Relaxed structures: I4/mmm NbGa3(112) on I4/mmm TiAl3(112)

1 cell of NbGa3(112) on 1 of TiAl3(112), with [11-1] along [11-1]; the film is strained by +1.0% and −0.9% in the plane and +0.3% along its normal. The learned potential PET-MAD placed the film on the substrate, for up to three pairs of terminations. DFT then relaxed up to 6 Å on each side of the interface, with the rest of the substrate held and the rest of the film rigid, and the same atoms of each slab alone.

The interface (18 Al, 18 Ga, 6 Nb and 6 Ti atoms), relaxed in r2SCAN+rVV10:
48
Lattice="5.0545 0 0 0 5.3961 0 0 0 40.32" pbc="T T F"
Al 2.72 0.004 7.452
Al 0.319 1.389 7.506
Al 0.317 4.015 7.507
Ti 2.913 2.7 7.56
Ti 4.329 0.001 9.749
Al 1.809 1.349 9.777
Al 4.361 2.699 9.812
Al 1.81 4.047 9.777
Al 0.734 0 12.059
Al 3.261 1.349 12.059
Ti 0.734 2.698 12.059
Al 3.261 4.047 12.059
Ti 2.174 0 14.34
Al 4.701 1.349 14.34
Al 2.174 2.698 14.34
Al 4.701 4.047 14.34
Al 3.65 0.001 16.609
Al 1.097 1.347 16.611
Ti 3.622 2.699 16.623
Al 1.097 4.051 16.611
Al 0.067 2.7 18.842
Ti 0.017 0.002 18.925
Al 2.556 1.354 18.868
Al 2.556 4.045 18.868
Ga 1.521 0.002 21.082
Ga 3.978 1.349 21.13
Ga 3.978 4.051 21.129
Nb 1.428 2.7 21.201
Ga 0.286 1.343 23.429
Ga 2.859 2.7 23.418
Ga 0.286 4.058 23.429
Nb 2.801 0.002 23.457
Ga 4.184 0.003 25.718
Ga 1.652 1.354 25.725
Nb 4.183 2.701 25.729
Ga 1.652 4.048 25.725
Nb 0.501 0.003 28.008
Ga 3.028 1.35 28.007
Ga 0.501 2.701 28.008
Ga 3.028 4.053 28.009
Ga 4.4 1.372 30.319
Nb 1.893 2.698 30.303
Ga 4.402 4.02 30.322
Ga 1.81 5.395 30.282
Nb 3.25 0 32.439
Ga 0.752 1.297 32.597
Ga 0.751 4.109 32.604
Ga 3.274 2.696 32.939

The strained slab of I4/mmm NbGa3(112) alone (18 Ga and 6 Nb atoms), relaxed in r2SCAN+rVV10:
24
Lattice="5.0545 0 0 0 5.3961 0 0 0 25.6" pbc="T T F"
Ga 1.515 0.009 6.762
Ga 4.006 1.412 7.056
Ga 4.006 4.003 7.056
Nb 1.519 2.707 7.201
Ga 0.362 1.342 9.338
Ga 0.363 4.072 9.338
Nb 2.865 0.009 9.355
Ga 2.965 2.707 9.36
Ga 4.254 0.01 11.62
Ga 1.716 1.362 11.643
Ga 1.716 4.053 11.643
Nb 4.244 2.708 11.682
Nb 0.56 0.01 13.936
Ga 3.088 1.356 13.935
Ga 0.56 2.708 13.936
Ga 3.087 4.059 13.937
Ga 1.87 0.006 16.21
Ga 4.46 1.379 16.247
Nb 1.952 2.705 16.231
Ga 4.461 4.027 16.25
Nb 3.309 0.007 18.367
Ga 0.811 1.304 18.525
Ga 0.81 4.116 18.532
Ga 3.333 2.703 18.867
